Relaxed structures from a DFT study of acetylacetone (enol) adsorbed on amorphous SiO2 with 4.1 OH per nm²

They can include metastable forms and reference structures, such as a clean host or a free molecule. Learned potentials proposed many of the starting structures, and made any amorphous part.

A slab (C5H20O62Si29), relaxed in r2SCAN+rVV10 with the first 34 atoms held:
116
Lattice="12.0481 0 0 -0.1842 12.0409 0 0 0 32" pbc="T T F"
H 6.495 8.504 5
H 1.397 2.37 5.221
H 5.891 4.253 5.189
H 11.44 11.547 5.236
O 0.269 11.591 5.618
O 0.771 2.226 5.933
O 8.161 3.645 6.092
H 10.633 4.226 6.212
Si 6.606 3.958 6.436
Si 6.571 8.685 6.449
Si 0.771 0.764 6.654
O 7.192 10.182 6.744
H 2.94 4.14 6.884
Si 9.444 3.98 7.027
O 5.941 2.668 7.147
O 7.549 7.546 7.092
O 5.076 8.57 7.086
O 2.237 0.405 7.21
O 6.488 5.182 7.481
O 9.145 0.083 7.704
O 11.695 0.874 7.784
O 9.067 5.368 7.81
O 3.884 10.753 7.875
O 9.703 2.679 7.951
Si 7.654 6.183 7.968
Si 7.948 10.878 8
Si 3.326 0.06 8.346
Si 10.2 1.178 8.301
Si 4.285 9.267 8.312
O 8.806 9.659 8.647
O 2.967 8.441 8.835
O 6.863 11.426 9.101
O 5.329 9.28 9.562
O 2.308 11.819 9.685
Si 3.013 4.292 8.329
O 2.998 5.888 8.469
O 4.47 1.165 8.661
Si 5.365 2.516 8.668
O 4.385 3.75 8.988
O 1.806 3.572 9.14
O 7.321 6.418 9.536
Si 2.836 7.022 9.577
O 6.532 2.622 9.803
O 10.359 1.103 9.903
Si 9.2 9.474 10.214
O 1.395 6.79 10.288
O 10.684 10.003 10.5
O 11.736 3.287 10.555
O 4.125 7.028 10.582
Si 1.304 3.314 10.661
O 9.003 7.96 10.713
Si 7.114 11.492 10.703
O 9.046 3.185 10.772
Si 10.458 2.369 10.92
Si 4.961 8.399 10.906
O 7.972 0.863 11.033
Si 7.615 2.436 11.001
Si 7.659 7.082 10.964
Si 2.014 0.287 11.141
O 8.175 10.355 11.099
O 1.955 1.92 11.22
O 0.341 11.789 11.393
O 6.403 7.986 11.492
O 1.727 4.581 11.614
O 5.872 11.328 11.728
Si 1.197 6.123 11.766
O 3.973 9.263 11.843
Si 11.407 10.594 11.821
O 7.947 6.046 12.167
O 2.786 11.642 12.267
O 10.726 1.843 12.411
O 11.751 6.112 12.41
O 0.208 9.336 12.385
O 7.12 2.762 12.507
O 1.979 7.224 12.69
Si 3.386 10.288 12.946
O 10.325 11.243 12.858
H 4.282 5.723 13.374
Si 1.178 8.483 13.365
Si 5.974 11.28 13.376
Si 10.317 0.715 13.5
H 8.055 10.46 13.558
Si 8.276 6.455 13.718
O 9.735 7.184 13.733
O 8.751 0.98 13.826
Si 7.38 1.865 13.866
Si 11.232 6.622 13.883
O 2.291 9.529 13.879
O 7.158 10.275 13.863
O 4.595 10.668 13.933
O 6.226 0.733 13.954
H 7.07 8.328 14.141
C 4.266 5.416 14.425
O 7.144 7.388 14.369
O 0.186 7.782 14.445
O 1.969 4.809 14.479
H 1.413 3.937 14.564
C 3.216 4.391 14.617
O 8.395 5.096 14.611
H 5.245 5.032 14.699
O 11.218 0.815 14.814
H 11.95 1.471 14.87
O 1.196 2.534 14.883
C 3.471 3.069 14.914
O 11.128 5.392 14.95
H 1.945 0.075 15.043
H 9.282 4.963 14.987
H 4.042 6.31 15.009
C 2.398 2.158 15.075
H 4.49 2.738 15.051
H 7.557 3.71 15.05
O 7.218 2.798 15.155
H 3.673 0.449 15.342
H 11.92 5.133 15.427
C 2.646 0.759 15.522
H 2.455 0.706 16.599

A slab (C5H20O62Si29), relaxed in r2SCAN+rVV10 with the first 34 atoms held:
116
Lattice="12.0481 0 0 -0.1842 12.0409 0 0 0 32" pbc="T T F"
H 6.495 8.504 5
H 1.397 2.37 5.221
H 5.891 4.253 5.189
H 11.44 11.547 5.236
O 0.269 11.591 5.618
O 0.771 2.226 5.933
O 8.161 3.645 6.092
H 10.633 4.226 6.212
Si 6.606 3.958 6.436
Si 6.571 8.685 6.449
Si 0.771 0.764 6.654
O 7.192 10.182 6.744
H 2.94 4.14 6.884
Si 9.444 3.98 7.027
O 5.941 2.668 7.147
O 7.549 7.546 7.092
O 5.076 8.57 7.086
O 2.237 0.405 7.21
O 6.488 5.182 7.481
O 9.145 0.083 7.704
O 11.695 0.874 7.784
O 9.067 5.368 7.81
O 3.884 10.753 7.875
O 9.703 2.679 7.951
Si 7.654 6.183 7.968
Si 7.948 10.878 8
Si 3.326 0.06 8.346
Si 10.2 1.178 8.301
Si 4.285 9.267 8.312
O 8.806 9.659 8.647
O 2.967 8.441 8.835
O 6.863 11.426 9.101
O 5.329 9.28 9.562
O 2.308 11.819 9.685
Si 3.014 4.293 8.329
O 3 5.889 8.468
O 4.47 1.165 8.661
Si 5.365 2.516 8.668
O 4.385 3.75 8.988
O 1.807 3.576 9.141
O 7.321 6.419 9.536
Si 2.837 7.022 9.577
O 6.532 2.621 9.803
O 10.359 1.103 9.902
Si 9.201 9.475 10.214
O 1.396 6.788 10.288
O 10.684 10.006 10.499
O 11.736 3.287 10.554
O 4.125 7.029 10.582
Si 1.304 3.315 10.662
O 9.004 7.96 10.713
Si 7.114 11.493 10.703
O 9.045 3.186 10.77
Si 10.458 2.37 10.919
Si 4.961 8.399 10.907
O 7.973 0.863 11.033
Si 7.615 2.436 11.001
Si 7.66 7.082 10.964
Si 2.014 0.289 11.141
O 8.175 10.355 11.099
O 1.957 1.922 11.219
O 0.341 11.792 11.393
O 6.403 7.987 11.492
O 1.725 4.582 11.618
O 5.872 11.329 11.728
Si 1.196 6.124 11.766
O 3.974 9.263 11.843
Si 11.406 10.597 11.821
O 7.947 6.048 12.167
O 2.787 11.643 12.266
O 10.724 1.846 12.41
O 11.749 6.115 12.409
O 0.207 9.339 12.384
O 7.122 2.762 12.508
O 1.977 7.226 12.69
Si 3.386 10.29 12.945
O 10.325 11.246 12.858
Si 1.177 8.486 13.364
Si 5.975 11.281 13.376
Si 10.317 0.718 13.5
H 4.269 5.809 13.472
H 8.056 10.462 13.56
Si 8.275 6.457 13.718
O 9.733 7.187 13.733
O 8.753 0.982 13.831
Si 7.381 1.867 13.867
Si 11.23 6.625 13.883
O 2.291 9.531 13.878
O 7.158 10.276 13.864
O 4.596 10.668 13.932
O 6.226 0.734 13.954
H 7.069 8.33 14.14
O 7.142 7.39 14.368
O 0.185 7.786 14.444
H 1.412 3.928 14.545
O 1.946 4.817 14.489
C 4.224 5.491 14.519
O 8.394 5.099 14.613
C 3.199 4.433 14.664
O 11.22 0.823 14.814
O 1.227 2.517 14.844
H 5.204 5.137 14.826
H 11.971 1.458 14.851
C 3.483 3.116 14.954
H 7.553 3.713 15.05
H 9.28 4.965 14.988
O 11.125 5.396 14.951
H 2.01 0.083 15.062
C 2.431 2.174 15.075
H 4.507 2.813 15.118
H 3.95 6.373 15.101
O 7.215 2.801 15.155
H 3.735 0.487 15.335
H 11.925 5.131 15.412
C 2.706 0.781 15.527
H 2.533 0.734 16.607

A slab (C5H20O62Si29), relaxed in r2SCAN+rVV10 with the first 34 atoms held:
116
Lattice="12.0481 0 0 -0.1842 12.0409 0 0 0 32" pbc="T T F"
H 6.495 8.504 5
H 1.397 2.37 5.221
H 5.891 4.253 5.189
H 11.44 11.547 5.236
O 0.269 11.591 5.618
O 0.771 2.226 5.933
O 8.161 3.645 6.092
H 10.633 4.226 6.212
Si 6.606 3.958 6.436
Si 6.571 8.685 6.449
Si 0.771 0.764 6.654
O 7.192 10.182 6.744
H 2.94 4.14 6.884
Si 9.444 3.98 7.027
O 5.941 2.668 7.147
O 7.549 7.546 7.092
O 5.076 8.57 7.086
O 2.237 0.405 7.21
O 6.488 5.182 7.481
O 9.145 0.083 7.704
O 11.695 0.874 7.784
O 9.067 5.368 7.81
O 3.884 10.753 7.875
O 9.703 2.679 7.951
Si 7.654 6.183 7.968
Si 7.948 10.878 8
Si 3.326 0.06 8.346
Si 10.2 1.178 8.301
Si 4.285 9.267 8.312
O 8.806 9.659 8.647
O 2.967 8.441 8.835
O 6.863 11.426 9.101
O 5.329 9.28 9.562
O 2.308 11.819 9.685
Si 3.013 4.292 8.329
O 2.997 5.888 8.47
O 4.47 1.165 8.661
Si 5.365 2.516 8.668
O 4.385 3.75 8.988
O 1.806 3.57 9.138
O 7.32 6.418 9.536
Si 2.836 7.022 9.577
O 6.532 2.623 9.803
O 10.359 1.103 9.903
Si 9.2 9.474 10.214
O 1.394 6.791 10.287
O 10.684 10.003 10.5
O 11.735 3.287 10.554
O 4.124 7.028 10.582
Si 1.304 3.314 10.659
O 9.002 7.959 10.713
Si 7.114 11.492 10.703
O 9.046 3.185 10.772
Si 10.458 2.369 10.919
Si 4.96 8.399 10.907
O 7.972 0.863 11.032
Si 7.615 2.436 11.001
Si 7.658 7.082 10.964
Si 2.013 0.287 11.141
O 8.175 10.355 11.099
O 1.954 1.92 11.22
O 0.341 11.789 11.392
O 6.402 7.986 11.492
O 1.728 4.582 11.611
O 5.872 11.329 11.728
Si 1.197 6.123 11.765
O 3.973 9.263 11.843
Si 11.407 10.593 11.821
O 7.946 6.046 12.167
O 2.786 11.642 12.266
O 10.726 1.844 12.411
O 11.751 6.11 12.409
O 0.207 9.336 12.386
O 7.12 2.762 12.507
O 1.978 7.225 12.688
Si 3.386 10.289 12.946
O 10.325 11.243 12.858
H 4.277 5.679 13.294
Si 1.178 8.483 13.365
Si 5.974 11.281 13.376
Si 10.317 0.715 13.499
H 8.055 10.462 13.56
Si 8.276 6.456 13.717
O 9.735 7.183 13.732
O 8.752 0.98 13.825
Si 7.381 1.866 13.866
Si 11.232 6.621 13.883
O 2.291 9.53 13.878
O 7.157 10.276 13.864
O 4.595 10.669 13.932
O 6.226 0.734 13.953
H 7.071 8.33 14.141
C 4.282 5.382 14.348
O 7.145 7.39 14.368
O 0.186 7.781 14.445
O 1.978 4.811 14.466
H 1.411 3.948 14.571
C 3.221 4.375 14.576
H 5.261 4.983 14.601
O 8.395 5.097 14.611
O 11.219 0.813 14.813
H 11.94 1.481 14.879
O 1.182 2.548 14.901
C 3.463 3.052 14.877
O 11.128 5.391 14.949
H 4.087 6.285 14.93
H 1.916 0.077 15.03
H 4.481 2.707 14.993
H 9.281 4.964 14.988
C 2.383 2.157 15.068
H 7.557 3.711 15.051
O 7.219 2.799 15.154
H 3.646 0.438 15.334
H 11.915 5.14 15.438
C 2.621 0.755 15.513
H 2.425 0.701 16.588

A slab (C5H20O62Si29), relaxed in r2SCAN+rVV10 with the first 34 atoms held:
116
Lattice="12.0481 0 0 -0.1842 12.0409 0 0 0 32" pbc="T T F"
H 6.495 8.504 5
H 1.397 2.37 5.221
H 5.891 4.253 5.189
H 11.44 11.547 5.236
O 0.269 11.591 5.618
O 0.771 2.226 5.933
O 8.161 3.645 6.092
H 10.633 4.226 6.212
Si 6.606 3.958 6.436
Si 6.571 8.685 6.449
Si 0.771 0.764 6.654
O 7.192 10.182 6.744
H 2.94 4.14 6.884
Si 9.444 3.98 7.027
O 5.941 2.668 7.147
O 7.549 7.546 7.092
O 5.076 8.57 7.086
O 2.237 0.405 7.21
O 6.488 5.182 7.481
O 9.145 0.083 7.704
O 11.695 0.874 7.784
O 9.067 5.368 7.81
O 3.884 10.753 7.875
O 9.703 2.679 7.951
Si 7.654 6.183 7.968
Si 7.948 10.878 8
Si 3.326 0.06 8.346
Si 10.2 1.178 8.301
Si 4.285 9.267 8.312
O 8.806 9.659 8.647
O 2.967 8.441 8.835
O 6.863 11.426 9.101
O 5.329 9.28 9.562
O 2.308 11.819 9.685
Si 3.013 4.285 8.327
O 3.013 5.882 8.45
O 4.471 1.163 8.659
Si 5.365 2.514 8.667
O 4.382 3.744 8.991
O 1.803 3.57 9.139
O 7.329 6.417 9.539
Si 2.85 7.015 9.555
O 6.529 2.623 9.8
O 10.354 1.105 9.903
O 1.395 6.792 10.24
Si 9.193 9.479 10.219
O 10.669 10.023 10.516
O 11.732 3.285 10.558
O 4.13 7.018 10.569
Si 1.301 3.305 10.66
O 9.007 7.963 10.717
Si 7.101 11.489 10.707
O 9.033 3.187 10.769
Si 10.447 2.374 10.919
Si 4.966 8.39 10.904
O 7.956 0.862 11.036
Si 7.604 2.435 11.003
Si 7.67 7.075 10.971
Si 2.008 0.276 11.143
O 8.162 10.352 11.102
O 1.948 1.911 11.22
O 0.338 11.777 11.406
O 6.403 7.968 11.496
O 1.733 4.585 11.599
Si 1.179 6.12 11.702
O 5.856 11.314 11.726
O 3.971 9.239 11.847
Si 11.385 10.602 11.846
O 7.976 6.04 12.169
O 11.734 6.123 12.32
O 2.778 11.616 12.259
O 10.7 1.854 12.412
O 0.151 9.322 12.418
O 7.096 2.766 12.504
O 1.97 7.21 12.653
H 4.382 5.583 12.927
Si 3.369 10.264 12.945
O 10.325 11.263 12.894
Si 1.14 8.457 13.358
Si 5.946 11.273 13.379
Si 10.286 0.741 13.514
H 8.033 10.49 13.617
Si 8.31 6.396 13.735
O 8.71 0.975 13.808
H 5.367 4.366 13.759
O 9.777 7.1 13.794
O 6.182 0.735 13.933
Si 7.342 1.862 13.865
C 4.562 5.085 13.887
Si 11.264 6.492 13.857
O 2.269 9.491 13.863
O 7.13 10.275 13.878
O 4.569 10.654 13.936
H 7.096 8.264 14.17
H 2.487 6.126 14.252
C 3.313 4.429 14.351
O 7.177 7.325 14.394
O 0.216 7.664 14.43
H 4.117 2.515 14.499
O 2.261 5.231 14.547
C 3.209 3.094 14.586
O 8.42 5.017 14.594
H 4.884 5.854 14.596
H 1.567 0.311 14.674
O 11.169 0.894 14.832
H 11.955 4.523 14.819
O 11.217 5.167 14.778
H 11.755 1.688 14.942
C 2.012 2.388 14.941
O 0.865 2.887 14.938
H 9.334 4.823 14.872
H 7.534 3.683 15.088
O 7.169 2.778 15.16
H 3.216 0.617 15.286
C 2.179 0.941 15.323
H 1.787 0.799 16.332
